Relaxed crystal structures

VCoH (Pmma), relaxed in r2SCAN:
{"group": "Pmma", "cell": {"a": 4.211, "b": 2.759, "c": 4.418}, "sites": [["V", "2e", 0.25, 0, 0.2191], ["Co", "2f", 0.25, 0.5, 0.6748], ["H", "2b", 0, 0.5, 0]]}

V2Co3NiSi2 (Pn-3m), relaxed in r2SCAN:
{"group": "Pn-3m", "origin": 2, "cell": {"a": 5.638}, "sites": [["Ni", "2a", 0.25, 0.25, 0.25], ["Co", "6d", 0.25, 0.75, 0.75], ["V", "4c", 0.5, 0.5, 0.5], ["Si", "4b", 0, 0, 0]]}

VCoRhSi (F-43m), relaxed in r2SCAN:
{"group": "F-43m", "cell": {"a": 5.827}, "sites": [["Co", "4c", 0.25, 0.25, 0.25], ["Rh", "4d", 0.75, 0.75, 0.75], ["V", "4b", 0.5, 0.5, 0.5], ["Si", "4a", 0, 0, 0]]}
